Relaxed structures: F-43m SiGe(110) on F-43m SiC(110)

2 cells of SiGe(110) on 3 of SiC(110), with [001] along [1-1-2]; the film is strained by −3.7% and −3.7% in the plane and +2.7% along its normal. The learned potential PET-MAD placed the film on the substrate, for up to three pairs of terminations. DFT then relaxed up to 6 Å on each side of the interface, with the rest of the substrate held and the rest of the film rigid, and the same atoms of each slab alone.

The strained slab of F-43m SiGe(110) alone (Ge24H4Si24), relaxed in r2SCAN+rVV10:
52
Lattice="3.0762 4.3503 0 -6.1523 4.3503 0 0 0 38.4" pbc="T T F"
Ge -0.774 4.946 7.38
Ge -3.85 7.122 7.38
Si 1.455 4.835 8.209
Si -1.621 7.01 8.208
Si -1.319 4.181 9.67
Si -4.396 6.355 9.67
Ge -0.605 1.928 9.781
Ge -3.681 4.103 9.78
Ge -0.61 5.182 11.739
Ge -3.687 7.357 11.739
Si 1.734 5.234 11.798
Si -1.343 7.41 11.797
Ge -0.599 1.94 13.779
Ge -3.675 4.115 13.779
Si -1.336 4.157 13.778
Si -4.412 6.332 13.778
Ge -0.599 5.203 15.786
Si 1.74 5.245 15.786
Ge -3.675 7.378 15.786
Si -1.336 7.42 15.786
Ge -0.599 1.94 17.794
Ge -3.675 4.115 17.794
Si -1.336 4.157 17.793
Si -4.412 6.332 17.793
Ge -0.599 5.203 19.801
Si 1.74 5.245 19.801
Ge -3.675 7.378 19.801
Si -1.336 7.42 19.801
Ge -0.599 1.94 21.808
Ge -3.675 4.115 21.808
Si -1.336 4.157 21.808
Si -4.412 6.332 21.808
Ge -0.599 5.203 23.816
Si 1.74 5.245 23.816
Ge -3.675 7.378 23.816
Si -1.336 7.42 23.816
Ge -0.597 1.937 25.816
Ge -3.673 4.112 25.816
Si -1.337 4.156 25.818
Si -4.413 6.331 25.818
Ge -0.599 5.195 27.82
Si 1.744 5.247 27.822
Ge -3.675 7.37 27.82
Si -1.332 7.422 27.822
Ge -0.593 1.946 29.814
Ge -3.67 4.121 29.814
Si -1.336 4.158 29.824
Si -4.413 6.333 29.824
H -1.146 1.167 31.016
H -4.223 3.342 31.016
H -0.794 4.929 30.979
H -3.87 7.104 30.979
